Relaxed structures from a DFT study of C at the asymmetric 52.2° grain boundary (3 -4 0)/(2 -11 10) (Σ75) in CsCl-type RuAl

They can include metastable forms and reference structures, such as a clean host or a free molecule. Learned potentials proposed many of the starting structures, and made any amorphous part.

A form of the boundary (Al157C12Ru157), relaxed in r2SCAN:
326
Lattice="8.9491 0 -0.006 -2.983 14.9152 -0.0096 2.3007 -1.2335 32.4155" pbc="T T T"
Ru 4.45 7.432 -0.002
Ru -1.492 7.458 0
Ru 1.494 7.458 0.002
Al 0.001 5.374 0.308
Al 2.985 5.371 0.299
Al 5.967 5.372 0.304
Ru 1.488 3.283 0.61
Ru 4.475 3.289 0.623
Ru 7.462 3.286 0.617
Al -0.016 1.189 0.9
Al 2.989 1.2 0.909
Al 5.968 1.2 0.906
Ru -1.487 14.025 1.193
Ru 1.488 14.026 1.185
Ru 4.46 14.016 1.182
Al 0.01 11.924 1.448
Al 2.963 11.923 1.455
Al 5.967 11.932 1.467
Ru -1.482 9.839 1.779
Ru 1.492 9.832 1.787
Ru 4.475 9.841 1.783
Al 0.002 7.749 2.104
Al 3.003 7.755 2.113
Al 5.972 7.756 2.106
Ru 1.508 5.666 2.386
Ru 4.482 5.666 2.386
Ru 7.458 5.663 2.395
Al 0.001 3.584 2.709
Al 2.973 3.582 2.708
Al 5.967 3.588 2.719
Ru 1.478 1.498 2.979
Ru 4.477 1.505 2.997
Ru 7.436 1.502 3.016
Al 0.017 14.341 3.29
Al 2.956 14.33 3.285
Al 5.933 14.35 3.253
Ru -1.47 12.229 3.519
Ru 1.477 12.226 3.546
Ru 4.438 12.223 3.524
Al 5.988 10.137 3.838
Al 0.006 10.138 3.894
Al 2.986 10.127 3.883
Ru 1.507 8.054 4.186
Ru 4.509 8.056 4.227
Ru 7.474 8.069 4.2
Al 0.022 5.952 4.435
Al 3.02 5.962 4.472
Al 5.971 5.957 4.475
Ru 1.479 3.861 4.816
Ru 4.456 3.88 4.798
Ru 7.463 3.851 4.824
Al -0.019 1.803 5.102
Al 2.975 1.824 5.071
Al 5.918 1.842 5.151
Ru -1.505 14.694 5.334
Al 5.947 12.693 5.36
Ru 1.477 14.677 5.44
Ru 4.385 14.689 5.429
Al 0.001 12.538 5.582
Al 2.922 12.512 5.555
Ru -1.521 10.434 6.036
Ru 1.513 10.407 6.009
Ru 4.574 10.415 5.988
Al 0.044 8.342 6.316
Al 3.034 8.306 6.296
Al 6.033 8.294 6.36
Ru 7.537 6.242 6.519
Ru 1.537 6.263 6.547
Ru 4.528 6.228 6.658
Al 5.958 4.237 6.77
Al 0.013 4.196 6.853
Al 2.933 4.195 6.858
C 5.973 11.475 7.004
Al 8.885 -0.046 7.349
Al 2.906 0.07 7.418
Ru 1.414 2.13 7.364
Ru 4.378 2.225 7.359
Al 5.882 0.086 7.574
Ru 4.42 12.743 7.599
Ru -1.61 12.864 7.576
Ru 7.335 2.237 7.698
Ru 1.443 12.893 7.757
Al 3.144 10.435 7.955
Al -0.001 10.573 7.989
Al 3.002 6.35 8.537
Al 6.203 6.32 8.549
Al 0.137 6.416 8.509
C 5.669 3.097 8.615
Ru 7.617 8.431 8.578
Ru 1.665 8.583 8.633
C 9.007 1.586 8.674
Ru 4.607 8.435 8.736
Ru 5.987 10.598 8.721
C 3.044 12.177 8.838
Ru 4.462 4.412 9.585
Ru 1.247 0.28 9.662
Al 5.676 13.129 9.738
Ru -0.783 12.206 9.791
Ru 5.282 1.619 9.904
Al 2.783 2.372 9.896
C 3.128 9.013 9.907
Al 1.574 11.519 9.916
Ru 3.147 13.804 9.872
Al 0.735 14.359 9.923
Ru 0.218 2.995 10.031
Al 7.659 0.872 10.132
C 7.404 10.361 10.071
Al 6.777 3.726 10.398
Al 1.498 5.161 10.627
Ru 7.913 5.96 10.596
Ru 3.022 7.19 10.827
Al 5.445 6.584 10.972
Al 0.494 7.913 10.976
Ru 7.023 8.689 11.1
Al 4.654 9.386 11.317
Ru 2.172 9.81 11.428
Ru 6.18 11.376 11.505
Al -0.252 10.65 11.717
Al 3.666 12.064 11.734
Ru 1.196 12.773 11.906
Al -1.286 13.536 11.899
Ru 5.174 14.156 11.933
Ru 3.178 0.716 11.986
Al 5.646 -0.007 12.12
Al 0.698 1.368 12.122
Ru 7.16 2.068 12.261
Al 4.672 2.746 12.269
Ru 2.182 3.454 12.293
Al 8.61 4.167 12.519
Ru 6.08 4.817 12.625
Al 3.588 5.553 12.831
Ru 1.102 6.255 12.869
Al 7.543 6.926 13.012
Ru 5.077 7.645 13.143
Al 2.613 8.265 13.346
Ru 0.113 8.954 13.385
Al 6.596 9.729 13.501
Ru 4.117 10.405 13.567
Al 1.642 11.073 13.753
Ru -0.85 11.82 13.82
Al 5.637 12.481 13.854
Ru 3.159 13.192 13.979
Ru 1.163 -0.309 14.109
Al 0.659 13.94 14.056
Al 7.629 0.37 14.193
Ru 5.13 1.097 14.294
Al 2.645 1.777 14.31
Ru 9.119 2.465 14.418
Al 6.627 3.161 14.548
Ru 4.121 3.84 14.617
Al 1.642 4.536 14.705
Ru 8.099 5.239 14.853
Al 5.612 5.926 14.956
Ru 3.124 6.615 15.15
Al 0.629 7.306 15.247
Ru 7.085 8.034 15.35
Al 4.598 8.744 15.46
Ru 2.115 9.397 15.587
Al -0.365 10.106 15.687
Ru 6.102 10.808 15.794
Al 3.615 11.474 15.858
Ru 1.127 12.203 15.97
Al -1.347 12.895 16.06
Ru 5.121 13.568 16.123
Al 2.631 14.286 16.198
Ru 3.124 0.088 16.293
Al 9.592 0.762 16.356
Ru 7.118 1.454 16.446
Al 4.63 2.182 16.558
Ru 2.143 2.848 16.622
Al 8.61 3.551 16.729
Ru 6.13 4.26 16.829
Al 3.647 4.912 16.956
Ru 1.16 5.622 17.066
Al 7.616 6.351 17.169
Ru 5.121 7.042 17.266
Al 2.633 7.731 17.46
Ru 0.146 8.417 17.563
Al 6.603 9.12 17.711
Ru 4.124 9.817 17.799
Al 1.618 10.495 17.868
Ru -0.874 11.191 17.998
Al 5.6 11.879 18.106
Ru 3.115 12.559 18.122
Al 0.616 13.287 18.223
Ru 7.082 13.966 18.307
Al 7.586 -0.283 18.36
Ru 5.085 0.464 18.437
Al 2.608 1.175 18.562
Ru 9.095 1.837 18.596
Al 6.603 2.584 18.663
Ru 4.128 3.252 18.849
Al 1.649 3.927 18.915
Ru 8.132 4.703 19.031
Al 5.632 5.392 19.07
Ru 3.168 6.011 19.273
Al 0.702 6.73 19.404
Ru 7.143 7.401 19.547
Al 4.657 8.103 19.585
Ru 2.165 8.84 19.791
Al -0.365 9.49 19.897
Ru 6.063 10.202 20.123
Al 3.573 10.91 20.147
Ru 1.085 11.588 20.155
Al 7.547 12.288 20.294
Al 2.599 13.663 20.296
Ru 5.067 12.94 20.43
Ru 3.071 -0.499 20.483
Al 9.531 0.12 20.517
Ru 7.048 0.883 20.51
Al 4.579 1.593 20.683
Al 8.497 3.006 20.699
Ru 2.065 2.281 20.911
Ru 6.073 3.847 20.988
Al 3.591 4.271 21.099
Ru 1.222 4.967 21.316
Al 7.751 5.744 21.44
Al 2.8 7.072 21.444
Ru 5.223 6.466 21.589
Ru 0.332 7.696 21.82
Al 6.747 8.496 21.789
Al 1.467 9.931 22.018
C 0.841 3.295 22.345
Al 0.586 12.785 22.284
Ru 8.027 10.661 22.385
Al 7.51 -0.702 22.493
Ru 5.098 -0.147 22.544
Al 6.671 2.138 22.5
C 5.117 4.644 22.509
Al 5.462 11.285 22.52
Ru 2.963 12.037 22.512
Ru 9.028 1.45 22.625
Al 2.569 0.527 22.678
Ru 3.783 9.244 22.831
Ru 6.998 13.376 22.754
C 5.201 1.48 23.578
Ru 2.258 3.059 23.695
Ru 3.638 5.221 23.68
C -0.762 12.071 23.742
Ru 6.58 5.073 23.783
Ru 0.628 5.225 23.838
C 2.576 10.56 23.801
Al 8.108 7.24 23.907
Al 2.042 7.336 23.867
Al 5.243 7.306 23.88
Al 8.246 3.083 24.427
Al 5.101 3.221 24.461
Ru 6.802 0.763 24.659
Ru 0.91 11.419 24.718
Ru 9.855 0.793 24.84
Ru 3.825 0.914 24.817
Al 2.363 13.571 24.842
Al 5.339 13.586 24.998
Ru 3.867 11.432 25.057
Ru 6.831 11.527 25.052
Al -0.64 13.702 25.067
C 2.272 2.181 25.412
Al 2.287 9.419 25.646
Al 5.312 9.461 25.558
Al 8.232 9.46 25.563
Ru 3.717 7.429 25.758
Ru 0.708 7.415 25.897
Ru 6.708 7.394 25.869
Al 8.201 5.314 26.101
Al 2.212 5.362 26.056
Al 5.211 5.351 26.12
Ru 3.671 3.241 26.428
Ru 6.732 3.25 26.407
Ru 9.766 3.223 26.38
Al 8.244 1.119 26.834
Al 5.323 1.144 26.861
Ru 6.768 -1.021 26.976
Ru 0.877 13.883 26.978
Al 2.298 0.964 27.056
Ru 6.767 13.878 27.072
Al 2.327 11.815 27.265
Al 5.27 11.833 27.345
Al 8.264 11.853 27.314
Ru 0.782 9.805 27.592
Ru 3.789 9.777 27.618
Ru 6.766 9.796 27.6
Al 2.274 7.699 27.941
Al 5.225 7.694 27.944
Al 8.223 7.705 27.981
Ru 0.771 5.587 28.216
Ru 3.736 5.601 28.189
Ru 6.738 5.602 28.23
Al 5.259 3.529 28.533
Al 8.239 3.519 28.522
Al 2.257 3.519 28.578
Ru 3.807 1.434 28.892
Ru 6.768 1.431 28.87
Ru 9.715 1.427 28.897
Al 5.289 -0.674 29.131
Al 8.228 -0.684 29.126
Al 2.312 -0.694 29.163
Ru 0.809 12.154 29.4
Ru 3.768 12.151 29.419
Ru 6.767 12.159 29.437
Al 2.278 10.069 29.697
Al 5.272 10.075 29.708
Al 8.244 10.072 29.707
Ru 0.787 7.994 30.021
Ru 3.763 7.99 30.03
Ru 6.737 7.99 30.03
Al 2.273 5.9 30.31
Al 5.242 5.901 30.303
Al 8.243 5.908 30.312
Ru 3.77 3.815 30.633
Ru 6.753 3.825 30.629
Ru 9.727 3.817 30.637
Al 2.278 1.725 30.949
Al 5.282 1.733 30.961
Al 8.235 1.732 30.968
Ru 3.785 -0.359 31.235
Ru 6.757 -0.37 31.231
Ru 9.732 -0.369 31.223
Al 2.277 12.456 31.51
Al 5.256 12.456 31.507
Al 8.261 12.467 31.516
Ru 0.783 10.37 31.799
Ru 3.77 10.368 31.793
Ru 6.757 10.373 31.806
Al 2.278 8.284 32.112
Al 5.26 8.286 32.117
Al 8.244 8.282 32.108

A form of the boundary (Al157C12Ru157), relaxed in r2SCAN:
326
Lattice="8.9491 0 -0.0053 -2.983 14.9152 -0.0095 2.1812 -1.0703 32.4874" pbc="T T T"
Ru 4.455 7.432 -0.002
Ru -1.492 7.458 0
Ru 1.491 7.459 0.002
Al 0 5.373 0.299
Al 2.986 5.372 0.294
Al 5.971 5.372 0.299
Ru 1.49 3.285 0.604
Ru 4.477 3.29 0.618
Ru 7.464 3.286 0.61
Al -0.01 1.19 0.899
Al 2.986 1.201 0.912
Al 5.969 1.198 0.904
Ru -1.489 14.024 1.194
Ru 1.487 14.024 1.183
Ru 4.461 14.014 1.181
Al 0.006 11.924 1.45
Al 2.961 11.92 1.455
Al 5.966 11.929 1.469
Ru -1.483 9.838 1.792
Ru 1.488 9.831 1.796
Ru 4.473 9.839 1.79
Al 0.001 7.753 2.115
Al 2.995 7.758 2.118
Al 5.976 7.76 2.113
Ru 1.504 5.67 2.383
Ru 4.483 5.674 2.378
Ru 7.465 5.671 2.391
Al 0.002 3.586 2.692
Al 2.979 3.583 2.695
Al 5.971 3.589 2.702
Ru 1.476 1.498 2.994
Ru 4.478 1.502 2.993
Ru 7.445 1.499 3.005
Al 0.018 14.335 3.287
Al 2.957 14.323 3.275
Al 5.929 14.343 3.253
Ru -1.473 12.224 3.524
Ru 1.472 12.212 3.544
Ru 4.433 12.212 3.522
Al -0.001 10.133 3.913
Al 2.977 10.122 3.898
Al 5.986 10.135 3.855
Ru 1.502 8.054 4.207
Ru 4.504 8.068 4.225
Ru 7.474 8.068 4.221
Al 0.03 5.959 4.464
Al 3.007 5.966 4.463
Al 5.982 5.96 4.468
Ru 1.485 3.857 4.786
Ru 4.466 3.886 4.775
Ru 7.471 3.866 4.787
Al -0.038 1.809 5.136
Al 2.989 1.813 5.084
Al 5.947 1.833 5.127
Ru -1.507 14.688 5.324
Al 5.941 12.684 5.362
Ru 1.486 14.644 5.423
Ru 4.378 14.664 5.408
Al -0.012 12.529 5.587
Al 2.918 12.495 5.558
Ru 1.497 10.407 6.033
Ru 4.559 10.421 6.012
Ru -1.532 10.438 6.065
Al 0.037 8.321 6.345
Al 3.027 8.315 6.323
Al 6.033 8.302 6.382
Ru 7.515 6.214 6.548
Ru 1.567 6.246 6.593
Ru 4.532 6.248 6.607
Al 0.036 4.197 6.823
Al 2.966 4.18 6.811
Al 5.96 4.18 6.766
C 5.955 11.489 7.025
Al 8.866 -0.005 7.347
Ru 1.425 2.137 7.346
Ru 4.408 2.215 7.288
Al 2.896 0.088 7.403
Ru 7.474 2.19 7.481
Al 5.89 0.163 7.601
Ru 4.403 12.768 7.607
Ru -1.638 12.89 7.579
Ru 1.429 12.926 7.753
Al 3.116 10.458 7.992
Al -0.014 10.578 8.029
Al 0.127 6.405 8.533
Al 3.093 6.294 8.6
Al 6.141 6.308 8.575
Ru 7.59 8.42 8.595
C 8.991 1.677 8.667
Ru 1.652 8.574 8.65
Ru 5.976 10.619 8.747
Ru 4.589 8.442 8.767
C 3.015 12.233 8.839
C 4.325 3.25 8.883
Ru 1.205 0.349 9.676
Al 5.637 13.207 9.747
Ru -0.818 12.282 9.799
C 3.096 9.067 9.923
Al 1.54 11.624 9.944
Ru 3.101 13.87 9.871
Ru 5.138 1.789 9.952
Al 0.699 14.46 9.956
Al 7.549 0.995 10.071
Al 2.61 2.426 10.13
Ru 0.112 3.072 10.057
C 7.366 10.456 10.119
Ru 4.107 4.528 10.308
Al 6.628 3.821 10.436
Ru 7.855 6.005 10.615
Al 1.475 5.205 10.686
Ru 2.982 7.266 10.874
Al 5.429 6.707 11.021
Al 0.448 7.971 10.984
Ru 6.99 8.778 11.123
Al 4.609 9.459 11.341
Ru 2.13 9.89 11.433
Ru 6.129 11.458 11.521
Al -0.288 10.736 11.743
Al 3.615 12.15 11.759
Ru 1.141 12.862 11.934
Al -1.358 13.612 11.918
Ru 5.101 14.256 11.926
Al 5.579 0.081 12.13
Ru 3.107 0.771 12.065
Al 0.611 1.447 12.154
Ru 7.075 2.148 12.282
Al 4.584 2.833 12.368
Ru 2.082 3.526 12.413
Al 8.532 4.243 12.561
Ru 6.02 4.908 12.698
Al 3.533 5.628 12.879
Ru 1.039 6.335 12.908
Al 7.491 6.999 13.036
Ru 5.032 7.742 13.194
Al 2.563 8.346 13.365
Ru 0.066 9.031 13.404
Al 6.55 9.816 13.526
Ru 4.066 10.491 13.589
Al 1.59 11.153 13.775
Ru -0.904 11.904 13.845
Al 5.577 12.578 13.862
Ru 3.102 13.28 14.003
Ru 1.099 -0.231 14.139
Al 0.597 14.014 14.102
Al 7.565 0.457 14.212
Ru 5.067 1.17 14.336
Al 2.576 1.852 14.371
Ru 9.047 2.546 14.469
Al 6.56 3.238 14.589
Ru 4.055 3.919 14.691
Al 1.574 4.621 14.771
Ru 8.042 5.323 14.903
Al 5.551 6.006 15.002
Ru 3.067 6.699 15.182
Al 0.577 7.389 15.278
Ru 7.034 8.11 15.372
Al 4.547 8.828 15.489
Ru 2.06 9.482 15.611
Al -0.418 10.185 15.706
Ru 6.05 10.9 15.809
Al 3.559 11.564 15.881
Ru 1.073 12.285 16
Al -1.402 12.983 16.092
Ru 5.063 13.654 16.143
Al 2.572 14.368 16.234
Ru 3.065 0.166 16.344
Al 9.53 0.838 16.396
Ru 7.055 1.535 16.488
Al 4.569 2.256 16.607
Ru 2.078 2.92 16.679
Al 8.546 3.635 16.782
Ru 6.068 4.338 16.877
Al 3.581 4.993 16.999
Ru 1.094 5.711 17.116
Al 7.551 6.431 17.209
Ru 5.061 7.122 17.306
Al 2.576 7.814 17.486
Ru 0.086 8.498 17.585
Al 6.554 9.199 17.717
Ru 4.073 9.901 17.797
Al 1.568 10.582 17.899
Ru -0.919 11.274 18.019
Al 5.552 11.969 18.117
Ru 3.061 12.651 18.152
Al 0.562 13.363 18.275
Ru 7.029 14.051 18.349
Al 7.531 -0.194 18.386
Ru 5.026 0.54 18.485
Al 2.551 1.243 18.626
Ru 9.032 1.917 18.643
Al 6.537 2.667 18.713
Ru 4.062 3.33 18.899
Al 1.577 4.004 18.962
Ru 8.062 4.789 19.084
Al 5.565 5.474 19.123
Ru 3.096 6.078 19.294
Al 0.636 6.821 19.452
Ru 7.089 7.485 19.58
Al 4.595 8.192 19.609
Ru 2.108 8.913 19.79
Al -0.404 9.577 19.927
Ru 6.046 10.294 20.074
Al 3.544 10.987 20.12
Ru 1.053 11.672 20.206
Al 7.517 12.374 20.333
Ru 5.021 13.05 20.423
Al 2.549 13.74 20.358
Ru 3.027 -0.436 20.562
Al 9.485 0.208 20.57
Ru 6.987 0.959 20.554
Al 4.513 1.67 20.729
Al 8.416 3.084 20.745
Ru 1.998 2.362 20.966
Ru 5.998 3.931 21.055
Al 3.519 4.361 21.147
Ru 1.138 5.042 21.365
Al 7.68 5.849 21.504
Al 2.699 7.113 21.467
Ru 5.146 6.554 21.614
Al 6.652 8.615 21.802
Ru 0.273 7.816 21.873
Al 1.5 9.999 22.052
Ru 4.02 9.293 22.18
C 0.762 3.364 22.368
Ru 8.016 10.748 22.431
Al 5.518 11.394 22.358
Al 0.579 12.825 22.417
Al 7.429 -0.64 22.532
Al 6.588 2.196 22.544
Ru 2.99 12.031 22.536
Ru 5.027 -0.05 22.617
C 5.032 4.753 22.565
Al 2.491 0.613 22.741
Ru 8.946 1.538 22.689
Ru 6.923 13.471 22.811
C 5.113 1.588 23.649
C 3.803 10.57 23.605
Ru 2.151 3.201 23.74
Ru 3.539 5.378 23.721
Ru 6.476 5.247 23.838
C -0.863 12.143 23.821
Ru 0.538 5.4 23.893
Al 1.987 7.512 23.913
Al 5.035 7.526 23.888
Al 8.001 7.415 23.955
Al 8.142 3.242 24.459
Al 5.012 3.362 24.496
Ru 6.699 0.894 24.735
Ru 9.765 0.93 24.909
Ru 3.725 1.052 24.881
Al 2.238 13.657 24.887
Ru 0.654 11.63 25.007
Ru 6.703 11.683 25.141
Al 5.231 13.733 25.085
Al -0.738 13.826 25.141
Ru 3.72 11.606 25.199
C 2.172 2.331 25.463
Al 2.168 9.641 25.722
Al 5.162 9.64 25.677
Al 8.092 9.623 25.665
Ru 0.613 7.606 25.94
Ru 3.596 7.572 25.881
Ru 6.561 7.575 25.895
Al 2.095 5.518 26.105
Al 8.091 5.499 26.143
Al 5.1 5.505 26.165
Ru 9.66 3.382 26.423
Ru 3.569 3.399 26.476
Ru 6.631 3.413 26.455
Al 5.21 1.326 26.93
Al 8.14 1.291 26.901
Ru 3.75 -0.843 27.08
Ru 6.642 -0.824 27.065
Al 2.187 1.137 27.126
Ru 9.635 -0.868 27.164
Al 2.181 11.987 27.361
Al 5.139 12.007 27.404
Al 8.166 12.012 27.352
Ru 3.662 9.934 27.713
Ru 0.657 9.955 27.701
Ru 6.643 9.963 27.702
Al 2.146 7.86 28.02
Al 5.121 7.854 28.025
Al 8.098 7.861 28.024
Ru 0.654 5.753 28.267
Ru 3.624 5.752 28.263
Ru 6.626 5.767 28.281
Al 2.142 3.686 28.633
Al 5.15 3.699 28.59
Al 8.129 3.688 28.575
Ru 6.656 1.608 28.944
Ru 3.695 1.609 28.965
Ru 9.601 1.596 28.964
Al 2.199 -0.523 29.235
Al 5.171 -0.503 29.213
Al 8.11 -0.515 29.201
Ru 0.683 12.321 29.483
Ru 3.65 12.318 29.495
Ru 6.652 12.322 29.494
Al 2.157 10.231 29.786
Al 5.149 10.237 29.793
Al 8.126 10.235 29.796
Ru 0.663 8.149 30.097
Ru 3.645 8.146 30.109
Ru 6.624 8.15 30.105
Al 2.152 6.06 30.375
Al 5.132 6.063 30.37
Al 8.127 6.067 30.373
Ru 3.655 3.981 30.698
Ru 6.64 3.99 30.692
Ru 9.611 3.982 30.696
Al 2.162 1.892 31.019
Al 5.167 1.9 31.033
Al 8.122 1.897 31.038
Ru 3.667 -0.193 31.307
Ru 6.641 -0.203 31.305
Ru 9.617 -0.204 31.294
Al 2.159 12.622 31.584
Al 5.142 12.62 31.576
Al 8.138 12.631 31.589
Ru 0.664 10.535 31.878
Ru 3.651 10.531 31.87
Ru 6.638 10.535 31.884
Al 2.157 8.448 32.189
Al 5.142 8.448 32.194
Al 8.128 8.447 32.189
